Relaxed crystal structures

Mg3Be2Te5 (P21), relaxed in r2SCAN+rVV10:
{"group": "P2_1", "cell": {"a": 7.387, "b": 7.091, "c": 11.524, "beta": 108.73}, "sites": [["Be", "2a", 0.9299, 0.0058, 0.7076], ["Be", "2a", 0.5241, 0, 0.9015], ["Mg", "2a", 0.1344, 0.002, 0.0892], ["Mg", "2a", 0.7391, 0.0021, 0.2942], ["Mg", "2a", 0.3345, 0.0014, 0.5105], ["Te", "2a", 0.9154, 0.3504, 0.7021], ["Te", "2a", 0.5216, 0.3504, 0.9173], ["Te", "2a", 0.1666, 0.3938, 0.1177], ["Te", "2a", 0.7448, 0.3952, 0.2775], ["Te", "2a", 0.3025, 0.3906, 0.4835]]}

NaBe2AlTe4 (Pc), relaxed in r2SCAN+rVV10:
{"group": "Pn", "cell": {"a": 6.979, "b": 7.374, "c": 8.551, "beta": 90.03}, "sites": [["Na", "2a", 0.999, 0.8459, 0.622], ["Al", "2a", 0.4976, 0.6598, 0.3763], ["Be", "2a", -0.0047, 0.8132, 0.1226], ["Be", "2a", 0.4978, 0.6611, 0.8711], ["Te", "2a", 0.3476, 0.7837, 0.1126], ["Te", "2a", 0.8498, 0.6648, 0.8987], ["Te", "2a", 0.4193, 0.8539, 0.6329], ["Te", "2a", 0.8736, 0.6469, 0.3468]]}

Mg3Be2Te5 (Cmc21), relaxed in r2SCAN+rVV10:
{"group": "Cmc2_1", "cell": {"a": 21.522, "b": 7.544, "c": 7.044}, "sites": [["Mg", "4a", 0, 0.3284, 0], ["Be", "8b", 0.0952, 0.8445, -0.0008], ["Mg", "8b", 0.1988, 0.3289, -0.0031], ["Te", "4a", 0, 0.3118, 0.3971], ["Te", "8b", 0.0995, 0.8616, 0.3502], ["Te", "8b", 0.1878, 0.3178, 0.3898]]}

MgBeTe2 (Pmc21), relaxed in r2SCAN+rVV10:
{"group": "Pmc2_1", "cell": {"a": 4.196, "b": 7.507, "c": 7.008}, "sites": [["Be", "2a", 0, 0.3429, 0], ["Mg", "2b", 0.5, 0.8286, 0.0021], ["Te", "2a", 0, 0.3625, 0.3511], ["Te", "2b", 0.5, 0.8129, 0.3985]]}
